Relaxed structures from a DFT study of an adlayer of atomic Ti on Al-terminated Al3Ti(110)

They can include metastable forms and reference structures, such as a clean host or a free molecule. Learned potentials proposed many of the starting structures, and made any amorphous part.

A slab (Al66Ti30), relaxed in rev-vdW-DF2 with the first 48 atoms held:
96
Lattice="10.842 0 0 -2.7105 12.9145 0 0 0 25" pbc="T T F"
Al 1.355 2.152 6
Al 4.066 2.152 6
Al 6.776 2.152 6
Al 9.487 2.152 6
Al -1.355 6.457 6
Al 1.355 6.457 6
Al 4.066 6.457 6
Al 6.776 6.457 6
Al -1.355 10.762 6
Al 1.355 10.762 6
Al 4.066 10.762 6
Al 6.776 10.762 6
Al 0 0 7.355
Ti 2.711 0 7.355
Al 5.421 0 7.355
Ti 8.132 0 7.355
Ti 0 4.305 7.355
Al 2.71 4.305 7.355
Ti 5.421 4.305 7.355
Al 8.132 4.305 7.355
Al 0 8.61 7.355
Ti 2.711 8.61 7.355
Al 5.421 8.61 7.355
Ti 8.131 8.61 7.355
Al 1.355 2.152 8.71
Al 4.066 2.152 8.71
Al 6.776 2.152 8.71
Al 9.487 2.152 8.71
Al -1.355 6.457 8.71
Al 1.355 6.457 8.71
Al 4.066 6.457 8.71
Al 6.776 6.457 8.71
Al -1.355 10.762 8.71
Al 1.355 10.762 8.71
Al 4.066 10.762 8.71
Al 6.776 10.762 8.71
Ti 0 0 10.066
Al 2.711 0 10.066
Ti 5.421 0 10.066
Al 8.132 0 10.066
Al 0 4.305 10.066
Ti 2.71 4.305 10.066
Al 5.421 4.305 10.066
Ti 8.132 4.305 10.066
Ti 0 8.61 10.066
Al 2.711 8.61 10.066
Ti 5.421 8.61 10.066
Al 8.131 8.61 10.066
Al -1.353 10.762 11.375
Al 1.357 10.762 11.374
Al 4.068 10.762 11.375
Al 6.778 10.762 11.374
Al 1.365 2.179 11.452
Al 4.061 2.18 11.454
Al 6.786 2.179 11.452
Al 9.482 2.18 11.454
Al 1.365 6.431 11.453
Al 4.061 6.43 11.452
Al 6.786 6.431 11.453
Al 9.482 6.43 11.452
Al 0.005 0.028 12.731
Al 5.426 0.028 12.731
Al 0.004 8.582 12.731
Ti 2.715 8.63 12.726
Al 5.425 8.582 12.731
Ti 8.136 8.63 12.726
Ti 0.005 12.894 12.726
Ti 5.426 12.894 12.726
Ti 0.005 4.305 12.823
Ti 5.426 4.305 12.824
Al 2.716 4.304 13.052
Al 8.137 4.304 13.052
Al -1.35 10.762 14.037
Al 1.36 10.762 14.037
Al 4.071 10.762 14.037
Al 6.782 10.762 14.037
Al 1.348 2.111 14.216
Al 4.084 2.112 14.214
Al 6.769 2.111 14.216
Al 9.505 2.112 14.214
Al -1.338 6.498 14.216
Al 1.347 6.497 14.214
Al 4.083 6.498 14.216
Al 6.768 6.497 14.214
Ti 0.005 8.789 15.459
Ti 2.716 8.821 15.491
Ti 5.426 8.789 15.459
Ti 8.137 8.82 15.492
Ti 0.005 12.704 15.492
Ti 2.717 12.734 15.458
Ti 5.426 12.704 15.492
Ti 8.138 12.735 15.458
Ti -1.35 10.763 16.789
Ti 1.361 10.762 16.786
Ti 4.072 10.762 16.788
Ti 6.782 10.762 16.786

A slab (Al66Ti30, net moment 8.6 μB), relaxed in rev-vdW-DF2 with the first 48 atoms held:
96
Lattice="10.842 0 0 -2.7105 12.9145 0 0 0 25" pbc="T T F"
Al 1.355 2.152 6
Al 4.066 2.152 6
Al 6.776 2.152 6
Al 9.487 2.152 6
Al -1.355 6.457 6
Al 1.355 6.457 6
Al 4.066 6.457 6
Al 6.776 6.457 6
Al -1.355 10.762 6
Al 1.355 10.762 6
Al 4.066 10.762 6
Al 6.776 10.762 6
Al 0 0 7.355
Ti 2.711 0 7.355
Al 5.421 0 7.355
Ti 8.132 0 7.355
Ti 0 4.305 7.355
Al 2.71 4.305 7.355
Ti 5.421 4.305 7.355
Al 8.132 4.305 7.355
Al 0 8.61 7.355
Ti 2.711 8.61 7.355
Al 5.421 8.61 7.355
Ti 8.131 8.61 7.355
Al 1.355 2.152 8.71
Al 4.066 2.152 8.71
Al 6.776 2.152 8.71
Al 9.487 2.152 8.71
Al -1.355 6.457 8.71
Al 1.355 6.457 8.71
Al 4.066 6.457 8.71
Al 6.776 6.457 8.71
Al -1.355 10.762 8.71
Al 1.355 10.762 8.71
Al 4.066 10.762 8.71
Al 6.776 10.762 8.71
Ti 0 0 10.066
Al 2.711 0 10.066
Ti 5.421 0 10.066
Al 8.132 0 10.066
Al 0 4.305 10.066
Ti 2.71 4.305 10.066
Al 5.421 4.305 10.066
Ti 8.132 4.305 10.066
Ti 0 8.61 10.066
Al 2.711 8.61 10.066
Ti 5.421 8.61 10.066
Al 8.131 8.61 10.066
Al 1.355 2.153 11.428
Al 4.065 2.152 11.428
Al 6.776 2.153 11.428
Al 9.486 2.152 11.428
Al -1.356 6.458 11.428
Al 1.355 6.457 11.428
Al 4.066 6.458 11.428
Al 6.776 6.457 11.428
Al -1.356 10.762 11.428
Al 1.355 10.762 11.428
Al 4.065 10.762 11.428
Al 6.776 10.762 11.428
Al 5.413 0 12.726
Al 10.833 0 12.726
Al 2.702 4.305 12.727
Al 8.123 4.305 12.727
Al -0.008 8.609 12.727
Al 5.413 8.61 12.727
Ti 2.695 0 12.801
Ti 8.116 0 12.801
Ti -0.016 4.304 12.801
Ti 5.405 4.305 12.801
Ti 2.695 8.609 12.801
Ti 8.116 8.609 12.801
Al 4.139 2.127 14.207
Al 9.56 2.127 14.207
Al 1.429 2.177 14.207
Al 6.85 2.177 14.207
Al 1.429 6.432 14.207
Al 6.85 6.432 14.207
Al -1.282 6.482 14.207
Al 4.139 6.482 14.207
Al -1.282 10.737 14.207
Al 4.139 10.737 14.207
Al 1.429 10.787 14.207
Al 6.85 10.787 14.207
Ti 0.184 -0.001 15.354
Ti 5.605 -0.001 15.354
Ti 2.894 4.304 15.355
Ti 8.315 4.304 15.355
Ti 0.184 8.609 15.355
Ti 5.605 8.609 15.355
Ti 2.739 0.001 15.517
Ti 8.16 0.001 15.516
Ti 0.028 4.306 15.517
Ti 5.449 4.306 15.517
Ti 2.739 8.61 15.517
Ti 8.16 8.611 15.517

A slab (Al66Ti30, net moment 4 μB), relaxed in rev-vdW-DF2 with the first 48 atoms held:
96
Lattice="10.842 0 0 -2.7105 12.9145 0 0 0 25" pbc="T T F"
Al 1.355 2.152 6
Al 4.066 2.152 6
Al 6.776 2.152 6
Al 9.487 2.152 6
Al -1.355 6.457 6
Al 1.355 6.457 6
Al 4.066 6.457 6
Al 6.776 6.457 6
Al -1.355 10.762 6
Al 1.355 10.762 6
Al 4.066 10.762 6
Al 6.776 10.762 6
Al 0 0 7.355
Ti 2.711 0 7.355
Al 5.421 0 7.355
Ti 8.132 0 7.355
Ti 0 4.305 7.355
Al 2.71 4.305 7.355
Ti 5.421 4.305 7.355
Al 8.132 4.305 7.355
Al 0 8.61 7.355
Ti 2.711 8.61 7.355
Al 5.421 8.61 7.355
Ti 8.131 8.61 7.355
Al 1.355 2.152 8.71
Al 4.066 2.152 8.71
Al 6.776 2.152 8.71
Al 9.487 2.152 8.71
Al -1.355 6.457 8.71
Al 1.355 6.457 8.71
Al 4.066 6.457 8.71
Al 6.776 6.457 8.71
Al -1.355 10.762 8.71
Al 1.355 10.762 8.71
Al 4.066 10.762 8.71
Al 6.776 10.762 8.71
Ti 0 0 10.066
Al 2.711 0 10.066
Ti 5.421 0 10.066
Al 8.132 0 10.066
Al 0 4.305 10.066
Ti 2.71 4.305 10.066
Al 5.421 4.305 10.066
Ti 8.132 4.305 10.066
Ti 0 8.61 10.066
Al 2.711 8.61 10.066
Ti 5.421 8.61 10.066
Al 8.131 8.61 10.066
Al 1.357 2.155 11.392
Al 4.07 2.151 11.382
Al 6.776 2.151 11.403
Al 9.485 2.152 11.385
Al -1.342 6.466 11.422
Al 1.355 6.478 11.448
Al 4.066 6.48 11.448
Al 6.763 6.473 11.421
Al 1.356 10.733 11.446
Al 4.069 10.732 11.439
Al -1.342 10.761 11.434
Al 6.764 10.754 11.428
Al -0.001 0.001 12.744
Ti 8.123 0.006 12.746
Al 2.717 4.31 12.74
Ti 5.437 4.299 12.74
Al 8.132 4.321 12.714
Ti 8.131 8.618 12.735
Al 2.714 12.888 12.707
Ti 2.719 0.013 12.755
Ti -0.008 4.294 12.758
Ti 2.714 8.598 12.826
Al 5.417 8.609 13.026
Al 0.003 8.614 13.068
Al 4.098 2.142 14.053
Al 1.357 2.155 14.083
Al 9.469 2.165 14.061
Al 6.785 2.159 14.157
Al -1.324 6.374 14.201
Al 1.391 6.38 14.202
Al 4.046 6.411 14.228
Al 6.793 6.408 14.186
Al 1.376 10.814 14.208
Al 4.037 10.787 14.188
Al 6.784 10.83 14.22
Al -1.343 10.871 14.222
Ti 8.189 8.606 15.187
Ti 5.408 0.082 15.375
Ti 8.138 0.124 15.443
Ti 5.416 4.191 15.429
Ti 8.178 4.243 15.382
Ti -0.023 0.187 15.472
Ti 2.752 4.099 15.472
Ti 2.75 0.242 15.563
Ti -0.027 4.074 15.583
Ti 9.356 2.148 16.77
Ti 4.214 2.154 16.767
Ti 1.356 2.148 16.858

A slab (Al66Ti34, net moment 4.5 μB), relaxed in rev-vdW-DF2 with the first 48 atoms held:
100
Lattice="10.842 0 0 -2.7105 12.9145 0 0 0 25" pbc="T T F"
Al 1.355 2.152 6
Al 4.066 2.152 6
Al 6.776 2.152 6
Al 9.487 2.152 6
Al -1.355 6.457 6
Al 1.355 6.457 6
Al 4.066 6.457 6
Al 6.776 6.457 6
Al -1.355 10.762 6
Al 1.355 10.762 6
Al 4.066 10.762 6
Al 6.776 10.762 6
Al 0 0 7.355
Ti 2.711 0 7.355
Al 5.421 0 7.355
Ti 8.132 0 7.355
Ti 0 4.305 7.355
Al 2.71 4.305 7.355
Ti 5.421 4.305 7.355
Al 8.132 4.305 7.355
Al 0 8.61 7.355
Ti 2.711 8.61 7.355
Al 5.421 8.61 7.355
Ti 8.131 8.61 7.355
Al 1.355 2.152 8.71
Al 4.066 2.152 8.71
Al 6.776 2.152 8.71
Al 9.487 2.152 8.71
Al -1.355 6.457 8.71
Al 1.355 6.457 8.71
Al 4.066 6.457 8.71
Al 6.776 6.457 8.71
Al -1.355 10.762 8.71
Al 1.355 10.762 8.71
Al 4.066 10.762 8.71
Al 6.776 10.762 8.71
Ti 0 0 10.066
Al 2.711 0 10.066
Ti 5.421 0 10.066
Al 8.132 0 10.066
Al 0 4.305 10.066
Ti 2.71 4.305 10.066
Al 5.421 4.305 10.066
Ti 8.132 4.305 10.066
Ti 0 8.61 10.066
Al 2.711 8.61 10.066
Ti 5.421 8.61 10.066
Al 8.131 8.61 10.066
Al 1.353 2.148 11.382
Al 6.78 2.15 11.437
Al 9.503 2.148 11.44
Al 4.051 2.153 11.413
Al -1.347 6.453 11.429
Al 1.356 6.459 11.379
Al 4.06 6.46 11.437
Al 6.769 6.454 11.439
Al -1.342 10.754 11.435
Al 1.358 10.768 11.378
Al 4.054 10.768 11.431
Al 6.774 10.759 11.444
Al 5.411 0.052 12.741
Al 2.703 4.307 12.721
Ti 5.419 4.282 12.732
Al 0.013 8.61 12.711
Ti 8.135 0.002 12.792
Al 8.123 4.282 12.794
Al 5.42 8.632 12.758
Ti 8.123 8.601 12.785
Al 8.135 12.851 12.753
Ti -0.025 4.311 12.974
Ti 2.741 8.611 12.98
Ti -0.009 12.913 13.002
Al 1.352 2.174 13.989
Al 1.37 6.455 13.985
Al 1.346 10.754 13.979
Al 4.086 2.227 14.12
Al 4.055 10.885 14.148
Al 9.483 2.077 14.169
Al 4.12 6.361 14.167
Al 6.78 6.415 14.192
Al -1.366 6.561 14.15
Al -1.397 10.635 14.173
Al 6.803 2.12 14.281
Al 6.774 10.767 14.301
Ti 0.311 0.048 15.421
Ti 2.496 4.33 15.444
Ti 0.252 8.62 15.418
Ti 5.075 8.666 15.425
Ti 2.411 12.869 15.418
Ti 8.152 0.003 15.493
Ti 5.471 4.237 15.462
Ti 8.45 4.36 15.468
Ti 7.993 8.506 15.512
Ti 2.554 1.349 16.166
Ti 0.174 2.93 16.221
Ti 0.167 5.599 16.167
Ti 2.584 7.274 16.168
Ti 2.493 9.988 16.212
Ti 0.167 11.588 16.168
Ti 5.506 6.525 16.569

A slab (Al66Ti34, net moment 2.2 μB), relaxed in rev-vdW-DF2 with the first 48 atoms held:
100
Lattice="10.842 0 0 -2.7105 12.9145 0 0 0 25" pbc="T T F"
Al 1.355 2.152 6
Al 4.066 2.152 6
Al 6.776 2.152 6
Al 9.487 2.152 6
Al -1.355 6.457 6
Al 1.355 6.457 6
Al 4.066 6.457 6
Al 6.776 6.457 6
Al -1.355 10.762 6
Al 1.355 10.762 6
Al 4.066 10.762 6
Al 6.776 10.762 6
Al 0 0 7.355
Ti 2.711 0 7.355
Al 5.421 0 7.355
Ti 8.132 0 7.355
Ti 0 4.305 7.355
Al 2.71 4.305 7.355
Ti 5.421 4.305 7.355
Al 8.132 4.305 7.355
Al 0 8.61 7.355
Ti 2.711 8.61 7.355
Al 5.421 8.61 7.355
Ti 8.131 8.61 7.355
Al 1.355 2.152 8.71
Al 4.066 2.152 8.71
Al 6.776 2.152 8.71
Al 9.487 2.152 8.71
Al -1.355 6.457 8.71
Al 1.355 6.457 8.71
Al 4.066 6.457 8.71
Al 6.776 6.457 8.71
Al -1.355 10.762 8.71
Al 1.355 10.762 8.71
Al 4.066 10.762 8.71
Al 6.776 10.762 8.71
Ti 0 0 10.066
Al 2.711 0 10.066
Ti 5.421 0 10.066
Al 8.132 0 10.066
Al 0 4.305 10.066
Ti 2.71 4.305 10.066
Al 5.421 4.305 10.066
Ti 8.132 4.305 10.066
Ti 0 8.61 10.066
Al 2.711 8.61 10.066
Ti 5.421 8.61 10.066
Al 8.131 8.61 10.066
Al 1.34 2.142 11.436
Al 4.065 2.145 11.433
Al 6.794 2.158 11.415
Al 9.49 2.154 11.384
Al 4.05 6.443 11.435
Al -1.34 6.471 11.429
Al 1.354 6.459 11.385
Al 6.769 6.455 11.428
Al 1.37 10.773 11.428
Al 4.065 10.762 11.375
Al 6.76 10.754 11.426
Al -1.358 10.76 11.45
Al 5.426 0.056 12.742
Ti 5.422 4.281 12.728
Al 5.402 8.568 12.721
Al 2.714 4.237 12.767
Al 8.137 4.356 12.752
Ti 8.118 8.609 12.793
Al -0.002 8.671 12.754
Ti -0.003 12.91 12.793
Al 8.13 12.854 12.756
Ti 8.138 0 12.986
Ti 0.006 4.31 12.976
Ti 2.705 8.611 12.965
Al 9.489 2.172 13.989
Al 1.368 6.454 13.991
Al 4.043 10.773 13.973
Al 6.771 2.225 14.116
Al -1.36 6.564 14.146
Al 6.793 10.681 14.141
Al 1.335 10.848 14.148
Al 1.363 2.072 14.168
Al 4.108 6.37 14.163
Al 6.778 6.425 14.202
Al 4.057 2.128 14.287
Al -1.37 10.731 14.342
Ti 10.534 0.057 15.427
Ti 5.445 4.264 15.443
Ti 0.308 8.554 15.433
Ti 5.159 8.698 15.413
Ti 2.991 12.873 15.416
Ti 8.394 4.295 15.453
Ti 2.459 4.396 15.457
Ti 8.016 8.533 15.522
Ti -0.004 12.905 15.479
Ti 8.286 1.388 16.181
Ti -0.176 2.949 16.209
Ti 0.143 5.629 16.17
Ti 2.572 7.231 16.188
Ti 2.852 9.959 16.189
Ti 5.248 11.611 16.154
Ti 5.491 6.479 16.574

A slab (Al66Ti34, net moment 3 μB), relaxed in rev-vdW-DF2 with the first 48 atoms held:
100
Lattice="10.842 0 0 -2.7105 12.9145 0 0 0 25" pbc="T T F"
Al 1.355 2.152 6
Al 4.066 2.152 6
Al 6.776 2.152 6
Al 9.487 2.152 6
Al -1.355 6.457 6
Al 1.355 6.457 6
Al 4.066 6.457 6
Al 6.776 6.457 6
Al -1.355 10.762 6
Al 1.355 10.762 6
Al 4.066 10.762 6
Al 6.776 10.762 6
Al 0 0 7.355
Ti 2.711 0 7.355
Al 5.421 0 7.355
Ti 8.132 0 7.355
Ti 0 4.305 7.355
Al 2.71 4.305 7.355
Ti 5.421 4.305 7.355
Al 8.132 4.305 7.355
Al 0 8.61 7.355
Ti 2.711 8.61 7.355
Al 5.421 8.61 7.355
Ti 8.131 8.61 7.355
Al 1.355 2.152 8.71
Al 4.066 2.152 8.71
Al 6.776 2.152 8.71
Al 9.487 2.152 8.71
Al -1.355 6.457 8.71
Al 1.355 6.457 8.71
Al 4.066 6.457 8.71
Al 6.776 6.457 8.71
Al -1.355 10.762 8.71
Al 1.355 10.762 8.71
Al 4.066 10.762 8.71
Al 6.776 10.762 8.71
Ti 0 0 10.066
Al 2.711 0 10.066
Ti 5.421 0 10.066
Al 8.132 0 10.066
Al 0 4.305 10.066
Ti 2.71 4.305 10.066
Al 5.421 4.305 10.066
Ti 8.132 4.305 10.066
Ti 0 8.61 10.066
Al 2.711 8.61 10.066
Ti 5.421 8.61 10.066
Al 8.131 8.61 10.066
Al 6.764 2.149 11.439
Al 1.369 2.156 11.439
Al 4.067 2.152 11.381
Al 1.366 6.46 11.429
Al 4.074 6.479 11.39
Al 6.774 6.471 11.388
Al 9.476 6.453 11.437
Al -1.351 10.748 11.388
Al 1.349 10.74 11.39
Al 4.057 10.759 11.429
Al 6.789 10.767 11.437
Al 9.488 2.152 11.457
Al 2.726 4.318 12.718
Al 0.002 8.542 12.748
Al 5.424 8.678 12.748
Al 2.699 12.901 12.718
Al -0.001 0.05 12.77
Ti 8.13 0.006 12.795
Ti 0.006 4.298 12.794
Al 8.137 4.254 12.77
Ti 2.713 8.61 12.917
Ti 8.134 8.609 12.894
Ti 2.696 0.007 12.974
Ti 5.44 4.298 12.974
Al 4.069 2.152 13.989
Al 4.075 6.488 14.006
Al 6.762 6.504 13.996
Al -1.336 10.715 13.996
Al 1.351 10.731 14.006
Al 6.8 2.062 14.184
Al 1.337 2.243 14.185
Al 1.345 6.42 14.174
Al 9.486 6.427 14.183
Al 4.082 10.8 14.174
Al 6.782 10.791 14.185
Al 9.49 2.153 14.362
Ti 2.974 4.322 15.414
Ti 7.801 4.409 15.441
Ti -2.375 12.809 15.44
Ti 2.453 12.898 15.414
Ti -0.004 4.373 15.483
Ti 0.025 8.648 15.456
Ti 5.399 8.571 15.456
Ti 5.431 12.847 15.483
Ti 2.911 1.302 16.182
Ti 5.227 3.002 16.182
Ti 5.438 5.763 16.171
Ti 2.917 7.314 16.211
Ti 7.903 7.289 16.212
Ti 2.51 9.903 16.21
Ti 8.367 9.935 16.216
Ti -0.011 11.456 16.17

A slab (Al66Ti36, net moment 5.3 μB), relaxed in rev-vdW-DF2 with the first 48 atoms held:
102
Lattice="10.842 0 0 -2.7105 12.9145 0 0 0 25" pbc="T T F"
Al 1.355 2.152 6
Al 4.066 2.152 6
Al 6.776 2.152 6
Al 9.487 2.152 6
Al -1.355 6.457 6
Al 1.355 6.457 6
Al 4.066 6.457 6
Al 6.776 6.457 6
Al -1.355 10.762 6
Al 1.355 10.762 6
Al 4.066 10.762 6
Al 6.776 10.762 6
Al 0 0 7.355
Ti 2.711 0 7.355
Al 5.421 0 7.355
Ti 8.132 0 7.355
Ti 0 4.305 7.355
Al 2.71 4.305 7.355
Ti 5.421 4.305 7.355
Al 8.132 4.305 7.355
Al 0 8.61 7.355
Ti 2.711 8.61 7.355
Al 5.421 8.61 7.355
Ti 8.131 8.61 7.355
Al 1.355 2.152 8.71
Al 4.066 2.152 8.71
Al 6.776 2.152 8.71
Al 9.487 2.152 8.71
Al -1.355 6.457 8.71
Al 1.355 6.457 8.71
Al 4.066 6.457 8.71
Al 6.776 6.457 8.71
Al -1.355 10.762 8.71
Al 1.355 10.762 8.71
Al 4.066 10.762 8.71
Al 6.776 10.762 8.71
Ti 0 0 10.066
Al 2.711 0 10.066
Ti 5.421 0 10.066
Al 8.132 0 10.066
Al 0 4.305 10.066
Ti 2.71 4.305 10.066
Al 5.421 4.305 10.066
Ti 8.132 4.305 10.066
Ti 0 8.61 10.066
Al 2.711 8.61 10.066
Ti 5.421 8.61 10.066
Al 8.131 8.61 10.066
Al 1.355 2.144 11.391
Al 4.058 2.155 11.448
Al 6.774 2.163 11.428
Al 9.499 2.155 11.422
Al -1.347 6.457 11.448
Al 1.354 6.451 11.392
Al 4.054 6.465 11.417
Al 6.781 6.466 11.427
Al -1.341 10.762 11.422
Al 1.357 10.763 11.394
Al 4.055 10.767 11.446
Al 6.769 10.769 11.439
Al 5.419 0.039 12.749
Al 2.702 4.294 12.732
Ti 5.423 4.333 12.735
Al 0.002 8.597 12.736
Ti 8.129 8.636 12.743
Ti 8.126 0.025 12.752
Al 8.131 4.318 12.767
Al 5.419 8.627 12.769
Al -2.701 12.879 12.754
Ti -0.023 4.295 12.966
Ti 2.727 8.601 12.974
Ti 0.01 12.906 12.975
Al 1.389 2.15 14.009
Al 1.321 6.442 14.01
Al 1.351 10.735 14.011
Al 9.518 2.058 14.122
Al 4.04 6.359 14.123
Al -1.374 10.693 14.139
Al 4.132 2.245 14.198
Al 6.784 2.202 14.186
Al 6.774 6.514 14.173
Al 9.419 6.546 14.199
Al 4.106 10.828 14.184
Al 6.757 10.852 14.219
Ti 0.275 0.033 15.469
Ti 8.056 0.164 15.528
Ti 8.432 4.214 15.462
Ti 2.5 4.273 15.47
Ti 5.542 4.46 15.491
Ti 5.1 8.511 15.46
Ti 0.197 8.563 15.47
Ti 7.994 8.756 15.497
Ti 2.483 12.814 15.462
Ti 2.592 1.363 16.221
Ti 0.198 2.947 16.211
Ti 0.108 5.646 16.216
Ti 2.496 7.265 16.212
Ti 2.582 9.939 16.214
Ti 0.122 11.61 16.196
Ti 5.535 2.138 16.595
Ti 8 6.378 16.586
Ti 5.463 10.662 16.599

A slab (Al66Ti36), relaxed in rev-vdW-DF2 with the first 48 atoms held:
102
Lattice="10.842 0 0 -2.7105 12.9145 0 0 0 25" pbc="T T F"
Al 1.355 2.152 6
Al 4.066 2.152 6
Al 6.776 2.152 6
Al 9.487 2.152 6
Al -1.355 6.457 6
Al 1.355 6.457 6
Al 4.066 6.457 6
Al 6.776 6.457 6
Al -1.355 10.762 6
Al 1.355 10.762 6
Al 4.066 10.762 6
Al 6.776 10.762 6
Al 0 0 7.355
Ti 2.711 0 7.355
Al 5.421 0 7.355
Ti 8.132 0 7.355
Ti 0 4.305 7.355
Al 2.71 4.305 7.355
Ti 5.421 4.305 7.355
Al 8.132 4.305 7.355
Al 0 8.61 7.355
Ti 2.711 8.61 7.355
Al 5.421 8.61 7.355
Ti 8.131 8.61 7.355
Al 1.355 2.152 8.71
Al 4.066 2.152 8.71
Al 6.776 2.152 8.71
Al 9.487 2.152 8.71
Al -1.355 6.457 8.71
Al 1.355 6.457 8.71
Al 4.066 6.457 8.71
Al 6.776 6.457 8.71
Al -1.355 10.762 8.71
Al 1.355 10.762 8.71
Al 4.066 10.762 8.71
Al 6.776 10.762 8.71
Ti 0 0 10.066
Al 2.711 0 10.066
Ti 5.421 0 10.066
Al 8.132 0 10.066
Al 0 4.305 10.066
Ti 2.71 4.305 10.066
Al 5.421 4.305 10.066
Ti 8.132 4.305 10.066
Ti 0 8.61 10.066
Al 2.711 8.61 10.066
Ti 5.421 8.61 10.066
Al 8.131 8.61 10.066
Al 1.356 2.154 11.4
Al 4.067 2.154 11.434
Al 6.777 2.154 11.401
Al 9.488 2.154 11.435
Al -1.354 6.458 11.437
Al 1.356 6.458 11.399
Al 4.067 6.458 11.438
Al 6.777 6.458 11.399
Al -1.359 10.763 11.435
Al 1.352 10.763 11.402
Al 4.062 10.763 11.435
Al 6.773 10.763 11.401
Al 5.417 0.003 12.742
Al 10.838 0.003 12.742
Al 2.726 4.307 12.75
Al 8.147 4.306 12.75
Al -0.014 8.613 12.751
Al 5.407 8.613 12.751
Ti 2.704 0.001 12.906
Ti 8.125 0.001 12.905
Ti 0.014 4.31 12.899
Ti 5.434 4.31 12.899
Ti 2.698 8.612 12.902
Ti 8.119 8.611 12.902
Al 1.344 2.148 14.03
Al 6.765 2.148 14.03
Al 1.362 6.458 14.024
Al 6.782 6.458 14.024
Al 1.359 10.771 14.032
Al 6.78 10.771 14.032
Al 4.056 2.155 14.116
Al 9.477 2.154 14.118
Al -1.348 6.455 14.127
Al 4.073 6.456 14.128
Al -1.357 10.75 14.119
Al 4.064 10.751 14.118
Ti 0.026 0.007 15.474
Ti 5.443 0.009 15.474
Ti 2.619 4.298 15.486
Ti 8.038 4.298 15.486
Ti 0.099 8.612 15.488
Ti 5.52 8.612 15.488
Ti 2.552 1.372 16.244
Ti 7.968 1.378 16.248
Ti 0.132 2.966 16.217
Ti 5.549 2.971 16.214
Ti 0.184 5.679 16.24
Ti 5.605 5.683 16.242
Ti 2.555 7.315 16.204
Ti 7.978 7.319 16.201
Ti 0.132 11.679 16.181
Ti 5.554 11.684 16.178
Ti 2.554 10.03 16.256
Ti 7.973 10.035 16.258

A slab (Al66Ti36, net moment 2.5 μB), relaxed in rev-vdW-DF2 with the first 48 atoms held:
102
Lattice="10.842 0 0 -2.7105 12.9145 0 0 0 25" pbc="T T F"
Al 1.355 2.152 6
Al 4.066 2.152 6
Al 6.776 2.152 6
Al 9.487 2.152 6
Al -1.355 6.457 6
Al 1.355 6.457 6
Al 4.066 6.457 6
Al 6.776 6.457 6
Al -1.355 10.762 6
Al 1.355 10.762 6
Al 4.066 10.762 6
Al 6.776 10.762 6
Al 0 0 7.355
Ti 2.711 0 7.355
Al 5.421 0 7.355
Ti 8.132 0 7.355
Ti 0 4.305 7.355
Al 2.71 4.305 7.355
Ti 5.421 4.305 7.355
Al 8.132 4.305 7.355
Al 0 8.61 7.355
Ti 2.711 8.61 7.355
Al 5.421 8.61 7.355
Ti 8.131 8.61 7.355
Al 1.355 2.152 8.71
Al 4.066 2.152 8.71
Al 6.776 2.152 8.71
Al 9.487 2.152 8.71
Al -1.355 6.457 8.71
Al 1.355 6.457 8.71
Al 4.066 6.457 8.71
Al 6.776 6.457 8.71
Al -1.355 10.762 8.71
Al 1.355 10.762 8.71
Al 4.066 10.762 8.71
Al 6.776 10.762 8.71
Ti 0 0 10.066
Al 2.711 0 10.066
Ti 5.421 0 10.066
Al 8.132 0 10.066
Al 0 4.305 10.066
Ti 2.71 4.305 10.066
Al 5.421 4.305 10.066
Ti 8.132 4.305 10.066
Ti 0 8.61 10.066
Al 2.711 8.61 10.066
Ti 5.421 8.61 10.066
Al 8.131 8.61 10.066
Al 1.353 2.163 11.448
Al 4.068 2.162 11.434
Al 6.78 2.158 11.404
Al 9.484 2.167 11.396
Al 1.35 6.448 11.438
Al 4.071 6.444 11.444
Al -1.356 6.454 11.386
Al 6.781 6.454 11.399
Al -1.37 10.758 11.42
Al 1.362 10.753 11.429
Al 6.774 10.767 11.397
Al 4.074 10.763 11.456
Al 10.838 0.012 12.745
Al 8.139 4.327 12.717
Al 5.423 8.601 12.738
Ti -0.001 12.89 12.72
Al 2.711 4.32 12.779
Al -0.002 8.626 12.75
Ti 2.712 8.591 12.76
Al 2.708 12.885 12.774
Ti 0.016 4.301 12.916
Ti 5.419 4.293 12.916
Ti 8.137 8.636 12.939
Ti 8.116 0.007 12.969
Al 6.819 2.206 14.05
Al 9.512 2.175 14.02
Al -1.353 6.454 14.003
Al 6.793 6.451 14.031
Al 6.755 10.775 14.022
Al -1.355 10.82 14.132
Al 1.415 2.069 14.195
Al 4.03 2.091 14.153
Al 1.355 6.482 14.174
Al 4.074 6.456 14.201
Al 1.36 10.664 14.19
Al 4.018 10.694 14.212
Ti 0.14 12.756 15.431
Ti 10.612 0.038 15.489
Ti 5.733 0.163 15.489
Ti 2.659 4.337 15.489
Ti 8.172 4.385 15.463
Ti 2.725 8.481 15.52
Ti -0.243 8.557 15.451
Ti 5.651 8.603 15.452
Ti 5.425 3.396 15.991
Ti -0.092 3.136 16.133
Ti 8.27 1.359 16.203
Ti 8.186 7.265 16.172
Ti 7.972 9.932 16.191
Ti 5.545 11.553 16.245
Ti -0.249 5.762 16.287
Ti 5.679 5.913 16.365
Ti 2.784 2.09 16.598
Ti 2.588 10.909 16.599
